Relaxed structures: I41/amd TiO2(101) on R-3c InF3(01-12)

3 cells of TiO2(101) on 2 of InF3(01-12), with [13-1] along [20-2-1]; the film is strained by +1.2% and −0.7% in the plane and +0.0% along its normal. The learned potential PET-MAD placed the film on the substrate, for up to three pairs of terminations. DFT then relaxed up to 6 Å on each side of the interface, with the rest of the substrate held and the rest of the film rigid, and the same atoms of each slab alone.

The interface (60 F, 20 In, 72 O and 36 Ti atoms), relaxed in r2SCAN+rVV10:
188
Lattice="5.0827 5.7461 0 -5.0827 5.7461 0 0 0 53.76" pbc="T T F"
F -3.433 5.462 7.268
F 1.65 5.462 7.268
F -1.533 3.515 8.44
F -1.533 9.261 8.44
F -0.817 6.422 8.529
F 4.266 6.422 8.529
In -2.54 5.303 8.992
In 2.543 5.303 8.992
In -0.031 2.406 9.24
In -0.031 8.152 9.24
F -3.377 7.158 9.647
F 1.706 7.158 9.647
F 0.923 4.131 9.719
F 0.923 9.877 9.719
F -1.833 5.039 10.959
F 3.249 5.039 10.959
F -0.889 2.148 11.084
F -0.889 7.894 11.084
F 1.653 2.967 12.322
F -4.21 5.84 12.318
F 0.872 5.84 12.318
F 1.653 8.713 12.322
In 0 1.875 12.923
In -2.541 4.748 12.923
In 2.541 4.748 12.923
In 0 7.622 12.923
F -0.868 3.668 13.523
F -1.673 6.541 13.523
F 3.409 6.541 13.523
F -0.868 9.414 13.523
F 0.805 1.563 14.815
F -3.347 4.436 14.815
F 1.736 4.436 14.815
F 0.805 7.309 14.815
F -1.673 2.33 16.108
F -0.868 5.204 16.108
F 4.215 5.204 16.108
F -1.673 8.077 16.108
In 0 1.25 16.707
In -2.541 4.123 16.707
In 2.541 4.123 16.707
In 0 6.996 16.707
F 0.868 3.043 17.307
F -3.409 5.916 17.307
F 1.673 5.916 17.307
F 0.868 8.789 17.307
F -0.806 0.938 18.6
F -1.736 3.811 18.6
F 3.347 3.811 18.6
F -0.806 6.684 18.6
F 0.868 4.579 19.892
F -3.409 7.452 19.892
F 1.673 7.452 19.892
F 0.868 10.325 19.892
In -2.54 3.5 20.431
In 0.003 0.626 20.511
In 2.55 3.503 20.47
In 0.015 6.355 20.551
F 3.4 5.307 21.048
F -0.865 8.158 21.035
F -0.918 2.41 21.129
F -1.704 5.29 21.052
F 1.472 8.913 22.178
F 1.959 3.334 22.439
F 0.729 5.898 22.488
F -4.446 6.129 22.474
F -1.432 6.952 23.466
F -1.083 4.065 23.562
F 3.299 6.874 23.767
In 2.297 8.683 23.987
F -0.853 9.898 24.141
In -2.404 8.578 24.312
In -0.023 0.334 24.496
F 0.686 2.315 24.47
In -0.098 5.618 24.454
F -3.483 4.812 24.638
F 0.835 7.42 24.761
F 1.879 4.683 25.202
F -2.419 6.967 25.704
F -2.187 2.972 25.906
O -0.034 0.851 26.59
O -0.161 5.102 26.566
O -0.075 8.826 26.713
O 2.037 3.024 27.386
Ti 1.599 4.916 27.391
O 2.064 6.82 27.416
Ti 1.584 8.732 27.418
O -3.02 4.903 27.515
Ti -3.397 6.829 27.453
O 3.462 4.914 28.077
O -1.484 2.982 28.243
Ti -1.241 4.869 28.189
Ti 3.872 6.825 28.164
O -1.598 6.86 28.216
Ti -1.209 8.756 28.203
O 0.661 4.887 28.938
O 0.65 1.146 28.971
O 0.682 8.697 29.027
O -1.519 4.944 30.14
O 3.552 6.764 30.124
O -1.525 8.815 30.149
Ti 0.284 1.092 30.885
Ti 0.288 4.92 30.895
Ti 0.296 8.752 30.901
O 0.646 3.003 31.011
O 0.654 6.826 31.015
O 0.668 10.666 30.998
O 2.109 4.918 31.631
O -2.957 6.839 31.604
O 2.138 8.748 31.613
Ti 2.474 3.002 31.735
Ti -2.609 4.917 31.735
Ti 2.474 6.833 31.735
O -0.76 1.07 32.471
O -0.76 4.901 32.471
O -0.76 8.732 32.471
O 2.151 3.018 33.645
O -2.932 4.933 33.645
O 2.151 6.849 33.645
Ti -1.086 4.916 34.378
Ti 3.997 6.831 34.378
Ti -1.086 8.747 34.378
O -0.733 3.001 34.514
O -0.733 6.832 34.514
O -0.733 10.662 34.514
O 0.734 1.087 35.121
O 0.734 4.918 35.121
O 0.734 8.748 35.121
Ti 1.085 3.002 35.253
Ti -3.998 4.917 35.253
Ti 1.085 6.833 35.253
O -2.149 4.901 35.989
O 2.934 6.816 35.989
O -2.149 8.732 35.989
O 0.762 3.018 37.163
O -4.321 4.933 37.163
O 0.762 6.849 37.163
Ti 2.608 3.001 37.896
Ti -2.474 4.916 37.896
Ti 2.608 6.831 37.896
O -2.121 3.001 38.033
O 2.961 4.916 38.033
O -2.121 6.832 38.033
O -0.655 1.087 38.639
O -0.655 4.918 38.639
O -0.655 8.748 38.639
Ti -0.304 3.002 38.772
Ti -0.304 6.833 38.772
Ti -0.304 10.663 38.772
O 1.545 2.986 39.508
O -3.538 4.901 39.508
O 1.545 6.816 39.508
O -0.626 3.018 40.681
O -0.627 6.849 40.681
O -0.626 10.679 40.681
Ti 1.22 3.001 41.414
Ti -3.863 4.916 41.414
Ti 1.22 6.831 41.414
O 1.573 4.916 41.551
O -3.51 6.832 41.551
O 1.573 8.747 41.551
O -2.036 4.919 42.116
O 3.046 6.834 42.116
O -2.036 8.75 42.116
Ti -1.657 2.997 42.233
Ti 3.425 4.912 42.233
Ti -1.657 6.827 42.233
O 0.113 2.999 43.035
O 0.113 6.83 43.035
O 0.113 10.661 43.035
O -2.136 3.003 44.125
O 2.947 4.919 44.125
O -2.136 6.834 44.125
O 0.073 1.087 45.099
Ti -0.278 3.002 45.067
O 0.073 4.917 45.099
Ti -0.278 6.833 45.067
O 0.073 8.748 45.099
Ti -0.278 10.664 45.067
Ti 2.017 4.916 45.633
Ti -3.066 6.832 45.633
Ti 2.017 8.747 45.633
O 1.538 3.003 45.837
O -3.545 4.919 45.837
O 1.538 6.834 45.837
O -1.457 3.004 46.49
O 3.626 4.919 46.49
O -1.457 6.835 46.49

The strained slab of I41/amd TiO2(101) alone (72 O and 36 Ti atoms), relaxed in r2SCAN+rVV10:
108
Lattice="5.0827 5.7461 0 -5.0827 5.7461 0 0 0 33.6" pbc="T T F"
O 0.083 1.096 6.883
O 0.083 4.927 6.883
O 0.083 8.758 6.883
O 2.175 3.01 7.542
O -2.907 4.926 7.542
O 2.175 6.841 7.542
Ti 1.687 4.925 7.73
Ti -3.396 6.84 7.73
Ti 1.687 8.755 7.73
O -1.448 3.011 8.275
Ti -1.101 4.925 8.311
O 3.635 4.926 8.275
O -1.448 6.842 8.275
Ti 3.982 6.84 8.311
Ti -1.101 8.755 8.311
O 0.768 1.09 9.248
O 0.769 4.921 9.248
O 0.769 8.752 9.248
O -1.488 4.928 10.336
O 3.595 6.843 10.336
O -1.488 8.759 10.336
Ti 0.274 1.093 11.14
Ti 0.274 4.924 11.14
Ti 0.274 8.755 11.14
O 0.659 3.006 11.251
O 0.659 6.837 11.251
O 0.659 10.667 11.251
O 2.142 4.924 11.847
O -2.94 6.839 11.847
O 2.142 8.755 11.847
Ti 2.476 3.007 11.959
Ti -2.607 4.922 11.959
Ti 2.476 6.837 11.959
O -0.758 1.075 12.694
O -0.758 4.906 12.694
O -0.758 8.736 12.694
O 2.153 3.022 13.868
O -2.929 4.938 13.868
O 2.153 6.853 13.868
Ti -1.083 4.921 14.601
Ti 4 6.836 14.601
Ti -1.083 8.751 14.601
O -0.73 3.005 14.738
O 4.352 4.921 14.738
O -0.73 6.836 14.738
O 0.736 1.091 15.344
O 0.736 4.922 15.344
O 0.736 8.753 15.344
Ti 1.087 3.006 15.477
Ti -3.995 4.922 15.477
Ti 1.087 6.837 15.477
O -2.146 4.906 16.213
O 2.936 6.821 16.213
O -2.146 8.736 16.213
O 0.765 3.022 17.386
O -4.318 4.938 17.386
O 0.765 6.853 17.386
Ti 2.611 3.005 18.119
Ti -2.472 4.921 18.119
Ti 2.611 6.836 18.119
O -2.119 3.005 18.256
O 2.964 4.921 18.256
O -2.119 6.836 18.256
O -0.652 1.091 18.862
O -0.652 4.922 18.862
O -0.652 8.753 18.862
Ti -0.301 3.006 18.995
Ti -0.301 6.837 18.995
Ti -0.301 10.668 18.995
O 1.548 2.99 19.731
O -3.535 4.906 19.731
O 1.548 6.821 19.731
O -0.624 3.022 20.904
O -0.624 6.853 20.904
O -0.624 10.684 20.904
Ti 1.222 3.005 21.637
Ti -3.86 4.921 21.637
Ti 1.222 6.836 21.637
O 1.575 4.921 21.774
O -3.508 6.836 21.774
O 1.575 8.752 21.774
O -2.034 4.923 22.34
O 3.049 6.839 22.34
O -2.034 8.754 22.34
Ti -1.655 3.001 22.456
Ti 3.428 4.917 22.456
Ti -1.655 6.832 22.456
O 0.116 3.004 23.259
O 0.116 6.835 23.259
O 0.115 10.665 23.259
O -2.133 3.008 24.348
O 2.95 4.923 24.348
O -2.133 6.839 24.348
O 0.076 1.091 25.322
Ti -0.276 3.007 25.291
O 0.076 4.922 25.322
Ti -0.276 6.838 25.291
O 0.076 8.753 25.322
Ti -0.276 10.669 25.291
Ti 2.019 4.921 25.857
Ti -3.063 6.836 25.857
Ti 2.019 8.752 25.857
O 1.541 3.008 26.061
O -3.542 4.923 26.061
O 1.541 6.839 26.061
O -1.455 3.008 26.713
O 3.628 4.924 26.713
O -1.455 6.839 26.713
